Relaxed structures: P63/mmc Er(10-11) on F-43m BeSe(110)

5 cells of Er(10-11) on 6 of BeSe(110), with [1-543] along [1-1-4]; the film is strained by +0.1% and −0.1% in the plane and +0.1% along its normal. The learned potential PET-MAD placed the film on the substrate, for up to three pairs of terminations. DFT then relaxed up to 6 Å on each side of the interface, with the rest of the substrate held and the rest of the film rigid, and the same atoms of each slab alone.

The interface (Be60Er50Se60), relaxed in r2SCAN+rVV10:
170
Lattice="3.6455 10.311 0 -10.9365 0 0 0 0 43.2" pbc="T T F"
Se -7.289 1.208 6.563
Se -3.643 1.208 6.563
Se 0.002 1.208 6.563
Se -7.289 6.363 6.563
Se -3.643 6.363 6.563
Se 0.002 6.363 6.563
Be -9.112 2.209 7.111
Be -5.466 2.209 7.111
Be -1.821 2.209 7.111
Be -5.466 7.365 7.111
Be -1.821 7.365 7.111
Be 1.825 7.365 7.111
Be -7.288 0.011 8.441
Be -3.643 0.011 8.441
Be 0.003 0.011 8.441
Be -7.288 5.167 8.441
Be -3.643 5.167 8.441
Be 0.003 5.167 8.441
Se -9.112 3.871 8.503
Se -5.467 3.871 8.503
Se -1.821 3.871 8.503
Se -5.467 9.027 8.503
Se -1.821 9.027 8.503
Se 1.824 9.027 8.503
Se -7.29 1.28 10.31
Se -3.645 1.28 10.31
Se 0.001 1.28 10.31
Be -9.112 2.573 10.332
Be -5.467 2.573 10.332
Be -1.821 2.573 10.332
Se -7.29 6.436 10.31
Se -3.645 6.436 10.31
Se 0.001 6.436 10.31
Be -5.467 7.729 10.332
Be -1.821 7.729 10.332
Be 1.824 7.729 10.332
Be -7.291 0 12.132
Be -3.646 0 12.132
Be 0 0 12.132
Se -9.114 3.867 12.132
Se -5.468 3.867 12.132
Se -1.823 3.867 12.132
Be -7.291 5.155 12.132
Be -3.646 5.155 12.132
Be 0 5.155 12.132
Se -5.468 9.022 12.132
Se -1.823 9.022 12.132
Se 1.823 9.022 12.132
Se -7.291 1.289 13.954
Se -3.646 1.289 13.954
Se 0 1.289 13.954
Be -9.114 2.578 13.954
Be -5.468 2.578 13.954
Be -1.823 2.578 13.954
Se -7.291 6.444 13.954
Se -3.646 6.444 13.954
Se 0 6.444 13.954
Be -5.468 7.733 13.954
Be -1.823 7.733 13.954
Be 1.823 7.733 13.954
Be -7.291 0 15.777
Be -3.646 0 15.777
Be 0 0 15.777
Se -9.114 3.867 15.777
Se -5.468 3.867 15.777
Se -1.823 3.867 15.777
Be -7.291 5.155 15.777
Be -3.646 5.155 15.777
Be 0 5.155 15.777
Se -5.468 9.022 15.777
Se -1.823 9.022 15.777
Se 1.823 9.022 15.777
Se -7.291 1.289 17.6
Se -3.646 1.289 17.6
Se 0 1.289 17.6
Be -9.114 2.578 17.6
Be -5.468 2.578 17.6
Be -1.823 2.578 17.6
Se -7.291 6.444 17.6
Se -3.646 6.444 17.6
Se 0 6.444 17.6
Be -5.468 7.733 17.6
Be -1.823 7.733 17.6
Be 1.823 7.733 17.6
Se -1.793 3.838 19.412
Se -9.143 3.91 19.387
Se -5.463 3.896 19.406
Be -3.611 5.135 19.424
Be -7.305 5.171 19.436
Be -0.031 5.192 19.425
Se -5.467 8.983 19.45
Se -1.868 9.043 19.395
Se 1.817 9.017 19.434
Be -3.686 10.308 19.395
Be -0.014 10.281 19.388
Be -7.274 10.284 19.47
Se -7.345 1.368 21.139
Be -1.768 2.438 21.149
Se -3.641 1.276 21.16
Be -5.489 2.56 21.158
Be -9.194 2.653 21.188
Se -0.11 6.529 21.23
Be -5.448 7.637 21.243
Be -1.874 7.822 21.224
Se -7.32 6.447 21.269
Se -3.627 6.361 21.308
Be 1.792 7.736 21.264
Se 0.099 1.178 21.4
Se -9.404 4.125 22.918
Be -3.505 0.126 23.025
Se -1.928 3.616 22.96
Se -1.817 9.309 23.047
Be -7.283 0.471 23.143
Se -5.71 3.662 23.092
Be -3.737 4.924 23.14
Be -0.464 5.305 23.057
Be -7.512 5.289 23.182
Se 1.825 8.927 23.156
Se -5.269 8.57 23.264
Be -9.577 0.369 23.447
Er -1.091 1.159 24.609
Er -2.991 7.266 24.654
Er -8.269 2.758 24.989
Er -5.068 1.601 25.283
Er -7.339 8.083 25.312
Er 0.022 8.863 25.332
Er -5.456 5.22 25.371
Er 0.985 5.712 25.463
Er -2.175 4.254 25.639
Er -4.545 10.046 25.704
Er -2.679 1.277 27.672
Er 0.293 3.348 27.759
Er -7.68 5.418 27.805
Er -4.834 7.482 27.826
Er -1.889 9.627 27.901
Er -10.493 0.038 28.014
Er -1.563 6.294 28.06
Er -7.442 2.05 28.159
Er -4.522 4.006 28.218
Er 1.361 8.167 28.188
Er -4.931 1.536 30.415
Er -2.014 3.598 30.415
Er 0.902 5.66 30.415
Er -7.118 7.722 30.415
Er -4.201 9.784 30.415
Er -1.795 0.194 30.865
Er -9.815 2.256 30.865
Er -6.898 4.319 30.865
Er -3.982 6.381 30.865
Er -1.066 8.443 30.865
Er -7.266 1.746 33.231
Er -4.35 3.808 33.231
Er -1.433 5.87 33.231
Er 1.483 7.932 33.231
Er -6.537 9.995 33.231
Er -4.123 0.392 33.706
Er -1.206 2.454 33.706
Er -9.226 4.517 33.706
Er -6.31 6.579 33.706
Er -3.394 8.641 33.706
Er -9.581 1.92 35.907
Er -6.664 3.982 35.907
Er -3.748 6.045 35.907
Er -0.831 8.107 35.907
Er 2.085 10.169 35.907
Er -6.438 0.565 36.359
Er -3.522 2.627 36.359
Er -0.606 4.689 36.359
Er 2.311 6.751 36.359
Er -5.709 8.813 36.359

The strained slab of P63/mmc Er(10-11) alone (Er50), relaxed in r2SCAN+rVV10:
50
Lattice="3.6455 10.311 0 -10.9365 0 0 0 0 25.6" pbc="T T F"
Er -0.403 0.949 7.333
Er -8.423 3.012 7.334
Er -5.506 5.074 7.334
Er -2.59 7.137 7.333
Er 0.327 9.198 7.334
Er -5.309 1.7 7.732
Er -2.393 3.762 7.732
Er 0.523 5.824 7.732
Er -7.497 7.886 7.732
Er -4.58 9.949 7.733
Er -2.747 1.169 9.862
Er 0.17 3.231 9.862
Er -7.85 5.293 9.862
Er -4.934 7.355 9.862
Er -2.017 9.418 9.862
Er -7.615 1.866 10.331
Er -4.698 3.928 10.331
Er -1.782 5.991 10.33
Er 1.135 8.052 10.331
Er -6.886 10.115 10.33
Er -5.061 1.347 12.577
Er -2.145 3.409 12.577
Er 0.771 5.472 12.577
Er -7.249 7.534 12.577
Er -4.332 9.596 12.577
Er -1.926 0.006 13.026
Er -9.946 2.068 13.026
Er -7.029 4.13 13.026
Er -4.113 6.192 13.026
Er -1.197 8.255 13.026
Er -7.397 1.557 15.393
Er -4.481 3.619 15.393
Er -1.564 5.682 15.393
Er 1.352 7.744 15.393
Er -6.668 9.806 15.393
Er -4.254 0.204 15.868
Er -1.337 2.266 15.868
Er -9.357 4.328 15.868
Er -6.441 6.39 15.868
Er -3.525 8.453 15.868
Er -9.711 1.732 18.069
Er -6.795 3.794 18.069
Er -3.879 5.856 18.069
Er -0.962 7.918 18.069
Er 1.954 9.981 18.069
Er -6.569 0.376 18.521
Er -3.653 2.438 18.521
Er -0.737 4.501 18.521
Er 2.18 6.563 18.521
Er -5.84 8.625 18.521
